Relaxed point defects in Y4AgSi3Ge2 (R-3m)

Each is one defect in a periodic cell, named by the atoms that it adds and removes. Nearby atoms may have rearranged, and its site needn't be the most stable one. Unless it was free, the lattice is the bulk crystal's, which may come from another functional.

One Y vacancy (Ag8Ge16Si24Y31), relaxed in r2SCAN:
79
Lattice="-8.2945 -4.7888 7.4283 0 9.5776 7.4283 -8.2945 4.7888 -7.4283" pbc="T T T"
Y -8.375 4.737 -5.436
Ge -12.438 2.395 -3.668
Ge -8.266 2.457 -3.711
Ge -10.292 5.959 -3.716
Y -10.341 3.597 -2.104
Y -8.317 7.209 -2.095
Y -6.245 3.469 -2.037
Si -6.27 1.146 -0.075
Si -2.034 1.135 -0.124
Si -10.32 1.155 -0.117
Si -4.125 4.83 -0.061
Si -6.169 8.344 -0.062
Si -10.399 8.362 -0.117
Si -8.294 11.986 -0.144
Ag -12.458 2.399 -0.043
Ag -4.145 2.368 -0.016
Ag -8.29 4.781 0.012
Si -12.429 4.868 0.004
Si -6.168 5.99 -0.002
Ag -8.284 9.562 0.014
Si -14.582 1.153 0.07
Si -8.291 2.321 0.127
Si -10.409 6.023 0.056
Y -12.37 0.004 2.063
Y -8.301 -0.013 2.099
Y -10.344 3.533 2.11
Y -2.133 3.496 2.099
Y -12.447 7.214 2.053
Y -8.318 7.179 2.134
Y -4.127 7.165 2.078
Y -6.25 10.8 2.127
Y -4.13 -0.013 2.155
Y -6.222 3.555 2.158
Y -10.355 10.773 2.151
Ge -14.448 3.219 3.548
Ge -12.512 4.694 3.579
Ge -8.29 -2.395 3.74
Ge -12.47 -2.325 3.71
Ge -10.415 1.182 3.708
Ge -6.216 1.17 3.721
Ge -8.314 4.763 3.73
Ge -4.125 4.771 3.693
Ge -14.495 8.362 3.717
Ge -10.382 8.35 3.711
Ge -6.228 8.382 3.667
Ge -2.069 8.353 3.705
Y -2.017 5.933 5.238
Y -10.352 -1.165 5.313
Y -6.238 -1.185 5.333
Y -8.309 2.333 5.306
Y -4.11 2.384 5.317
Y -14.511 5.942 5.268
Y -10.436 5.937 5.255
Y -6.202 6 5.255
Y -12.434 9.551 5.299
Y -8.298 9.576 5.332
Y -4.164 9.556 5.263
Y -12.366 2.401 5.438
Si -6.156 3.571 7.324
Si -8.313 -2.498 7.388
Si -6.139 1.248 7.405
Si -10.398 3.549 7.374
Ag -8.285 4.795 7.356
Ag -12.446 7.173 7.436
Si -8.297 7.231 7.358
Ag -4.145 7.173 7.421
Si -10.378 1.196 7.524
Si -12.44 4.727 7.48
Si -4.134 4.741 7.487
Si -14.577 8.393 7.465
Si -10.321 8.395 7.513
Si -6.264 8.388 7.482
Si -2.028 8.377 7.482
Ag -8.212 -0.053 7.702
Y -8.265 2.489 9.524
Y -10.351 5.992 9.574
Y -6.22 5.982 9.585
Ge -8.162 -0.104 10.855
Y -8.286 4.753 12.749
